Relaxed surfaces of ZnGeO3 (R-3)

Miller indices refer to the conventional cell with roughly a = 5.0 Å, c = 13.9 Å. A slab's termination, or an adsorbate's site, needn't be the most stable one. Unless it was free, the lattice is the bulk crystal's, which may come from another functional.

A (0001) slab (6 Ge, 18 O and 6 Zn atoms), relaxed in r2SCAN:
30
Lattice="4.9664 0 0 -2.4832 4.301 0 0 0 26.8466" pbc="T T F"
Zn 0 0 7.453
O 1.855 0.024 7.732
O 4.018 1.594 7.732
O 1.577 2.683 7.732
Ge 0 2.867 8.692
Ge 2.483 1.434 8.843
O 0.871 1.6 9.843
O -1.533 2.747 9.843
O 0.662 4.255 9.843
Zn 0 0 10.665
Zn 0 2.867 11.577
O 1.511 0.118 12.368
O 4.109 1.249 12.368
O 1.83 2.934 12.368
Ge 2.483 1.434 13.272
Ge 0 0 13.575
O 3.34 0.184 14.478
O 0.972 1.316 14.478
O 3.137 2.801 14.478
Zn 0 2.867 15.27
Zn 2.483 1.434 16.181
O -0.662 1.479 17.004
O 1.533 2.988 17.004
O -0.871 4.135 17.004
Ge 0 0 18.004
Ge 0 2.867 18.154
O 0.629 1.409 19.115
O -1.577 3.052 19.115
O 0.948 4.141 19.115
Zn 2.483 1.434 19.394
